Relaxed crystal structures

K3OsNb2O9 (P-3m1), relaxed in r2SCAN:
{"group": "P-3m1", "cell": {"a": 5.602, "c": 6.861}, "sites": [["K", "1a", 0, 0, 0], ["K", "2d", "1/3", "2/3", 0.6662], ["Os", "1b", 0, 0, 0.5], ["Nb", "2d", "1/3", "2/3", 0.1694], ["O", "3e", 0.5, 0, 0], ["O", "6i", 0.1646, 0.8354, 0.3363]]}

Cd8Ru3Nb5O28 (C2), relaxed in r2SCAN:
{"group": "C2", "cell": {"a": 12.563, "b": 7.256, "c": 12.714, "beta": 109.44}, "sites": [["Cd", "2a", 0, 0, 0], ["Cd", "2b", 0, 0.4877, 0.5], ["Cd", "4c", 0.0016, 0.2493, 0.7598], ["Cd", "4c", 0.0019, 0.7445, 0.7493], ["Cd", "4c", 0.25, 0.499, 0.7557], ["Ru", "2a", 0, 0.4962, 0], ["Ru", "4c", 0.2487, 0.7467, 0.996], ["Nb", "2b", 0, 0.9952, 0.5], ["Nb", "4c", 0.2492, 0.5094, 0.2471], ["Nb", "4c", 0.249, 0.7384, 0.5097], ["O", "4c", 0.0622, 0.4924, 0.6876], ["O", "4c", 0.062, 0.99, 0.186], ["O", "4c", 0.0871, 0.4902, 0.1567], ["O", "4c", 0.0904, 0.1848, 0.465], ["O", "4c", 0.0899, 0.2948, 0.9683], ["O", "4c", 0.0896, 0.794, 0.4653], ["O", "4c", 0.092, 0.9877, 0.6602], ["O", "4c", 0.0933, 0.6834, 0.9705], ["O", "4c", 0.2144, 0.1937, 0.8433], ["O", "4c", 0.2147, 0.2956, 0.3359], ["O", "4c", 0.2153, 0.681, 0.3426], ["O", "4c", 0.2147, 0.9933, 0.0297], ["O", "4c", 0.2156, 0.486, 0.535], ["O", "4c", 0.2156, 0.7932, 0.8423]]}

Cd8Os3Nb5O28 (R-3m), relaxed in r2SCAN:
{"group": "R-3m", "cell": {"a": 7.27, "c": 36.032}, "sites": [["Cd", "3a", 0, 0, 0], ["Cd", "3b", 0, 0, 0.5], ["Cd", "18h", 0.4992, 0.5008, 0.2507], ["Os", "9e", 0.5, 0, 0], ["Nb", "9d", 0.5, 0, 0.5], ["Nb", "6c", 0, 0, 0.2509], ["O", "6c", 0, 0, 0.0623], ["O", "6c", 0, 0, 0.4378], ["O", "18h", 0.2044, 0.7956, 0.0099], ["O", "18h", 0.2035, 0.7965, 0.5117], ["O", "18h", 0.5341, 0.4659, 0.0526], ["O", "18h", 0.5386, 0.4614, 0.5532]]}

KBa2Nb2MoO9 (P-3m1), relaxed in r2SCAN:
{"group": "P-3m1", "cell": {"a": 5.745, "c": 7.038}, "sites": [["K", "1a", 0, 0, 0], ["Ba", "2d", "1/3", "2/3", 0.6703], ["Mo", "1b", 0, 0, 0.5], ["Nb", "2d", "1/3", "2/3", 0.1696], ["O", "3e", 0.5, 0, 0], ["O", "6i", 0.1709, 0.8291, 0.3318]]}

K8Os3Nb5O24 (Pm-3m), relaxed in r2SCAN:
{"group": "Pm-3m", "cell": {"a": 7.913}, "sites": [["K", "8g", 0.2509, 0.2509, 0.2509], ["Os", "3c", 0, 0.5, 0.5], ["Nb", "1a", 0, 0, 0], ["Nb", "1b", 0.5, 0.5, 0.5], ["Nb", "3d", 0.5, 0, 0], ["O", "6e", 0.2503, 0, 0], ["O", "6f", 0.2472, 0.5, 0.5], ["O", "12h", 0.2529, 0.5, 0]]}

K8Os3Nb5O24 (I4/mmm), relaxed in r2SCAN:
{"group": "I4/mmm", "cell": {"a": 7.913, "c": 15.819}, "sites": [["K", "16m", 0.2504, 0.2504, 0.1255], ["Os", "2b", 0, 0, 0.5], ["Os", "4d", 0, 0.5, 0.25], ["Nb", "2a", 0, 0, 0], ["Nb", "4c", 0, 0.5, 0], ["Nb", "4e", 0, 0, 0.2509], ["O", "8i", 0.2501, 0, 0], ["O", "8j", 0.2528, 0.5, 0], ["O", "16n", 0, 0.2528, 0.2503], ["O", "4e", 0, 0, 0.1259], ["O", "4e", 0, 0, 0.377], ["O", "8g", 0, 0.5, 0.1263]]}

K8Os3TaNb4O24 (P4/mmm), relaxed in r2SCAN:
{"group": "P4/mmm", "cell": {"a": 7.914, "c": 7.914}, "sites": [["K", "8r", 0.2512, 0.2512, 0.2507], ["Nb", "1a", 0, 0, 0], ["Ta", "1b", 0, 0, 0.5], ["Os", "1c", 0.5, 0.5, 0], ["Nb", "1d", 0.5, 0.5, 0.5], ["Os", "2e", 0, 0.5, 0.5], ["Nb", "2f", 0, 0.5, 0], ["O", "2g", 0, 0, 0.2505], ["O", "4l", 0.2503, 0, 0], ["O", "2h", 0.5, 0.5, 0.2476], ["O", "4o", 0.2474, 0.5, 0.5], ["O", "4n", 0.2527, 0.5, 0], ["O", "4m", 0.2522, 0, 0.5], ["O", "4i", 0, 0.5, 0.2527]]}

K4Sr4TiNb4Tc3O24 (P-43m), relaxed in r2SCAN:
{"group": "P-43m", "cell": {"a": 7.944}, "sites": [["K", "4e", 0.2497, 0.2497, 0.2497], ["Sr", "4e", 0.7516, 0.7516, 0.7516], ["Ti", "1a", 0, 0, 0], ["Nb", "1b", 0.5, 0.5, 0.5], ["Tc", "3c", 0, 0.5, 0.5], ["Nb", "3d", 0.5, 0, 0], ["O", "6f", 0.2483, 0, 0], ["O", "6g", 0.2505, 0.5, 0.5], ["O", "12h", 0.249, 0.5, 0]]}

K3OsNb2O9 (Cmcm), relaxed in r2SCAN:
{"group": "Cmcm", "cell": {"a": 5.6, "b": 16.806, "c": 7.924}, "sites": [["K", "4a", 0, 0, 0], ["K", "8f", 0, 0.3329, 0.0002], ["Os", "4c", 0, 0.167, 0.25], ["Nb", "4c", 0, 0.5013, 0.25], ["Nb", "4c", 0, 0.8328, 0.25], ["O", "4b", 0, 0.5, 0], ["O", "8f", 0, 0.1671, 0.0025], ["O", "8g", 0.2471, 0.085, 0.25], ["O", "8g", 0.2468, 0.2487, 0.25], ["O", "8g", 0.2501, 0.4167, 0.25]]}

KBa2Nb2MoO9 (Cmcm), relaxed in r2SCAN:
{"group": "Cmcm", "cell": {"a": 5.744, "b": 17.233, "c": 8.128}, "sites": [["K", "4a", 0, 0, 0], ["Ba", "8f", 0, 0.333, -0.0001], ["Mo", "4c", 0, 0.1645, 0.25], ["Nb", "4c", 0, 0.5027, 0.25], ["Nb", "4c", 0, 0.835, 0.25], ["O", "4b", 0, 0.5, 0], ["O", "8f", 0, 0.1666, 0.995], ["O", "8g", 0.2581, 0.082, 0.25], ["O", "8g", 0.254, 0.2512, 0.25], ["O", "8g", 0.2444, 0.4153, 0.25]]}

K3OsNb2O9 (P4/mmm), relaxed in r2SCAN:
{"group": "P4/mmm", "cell": {"a": 3.958, "c": 11.9}, "sites": [["Os", "1a", 0, 0, 0], ["Nb", "2g", 0, 0, 0.3319], ["K", "2h", 0.5, 0.5, 0.1637], ["K", "1d", 0.5, 0.5, 0.5], ["O", "2f", 0, 0.5, 0], ["O", "2g", 0, 0, 0.1642], ["O", "4i", 0, 0.5, 0.3318], ["O", "1b", 0, 0, 0.5]]}

K3OsNb2O9 (P63/mmc), relaxed in r2SCAN:
{"group": "P6_3/mmc", "cell": {"a": 5.657, "c": 27.815}, "sites": [["K", "2a", 0, 0, 0], ["K", "2b", 0, 0, 0.25], ["K", "4f", "1/3", "2/3", 0.1733], ["K", "4f", "2/3", "1/3", 0.0821], ["Os", "4f", "2/3", "1/3", 0.2035], ["Nb", "4e", 0, 0, 0.1236], ["Nb", "4f", "1/3", "2/3", 0.0416], ["O", "6g", 0.5, 0, 0], ["O", "12k", 0.1664, 0.8336, 0.0828], ["O", "12k", 0.8318, 0.1682, 0.1646], ["O", "6h", 0.5151, 0.4849, 0.25]]}
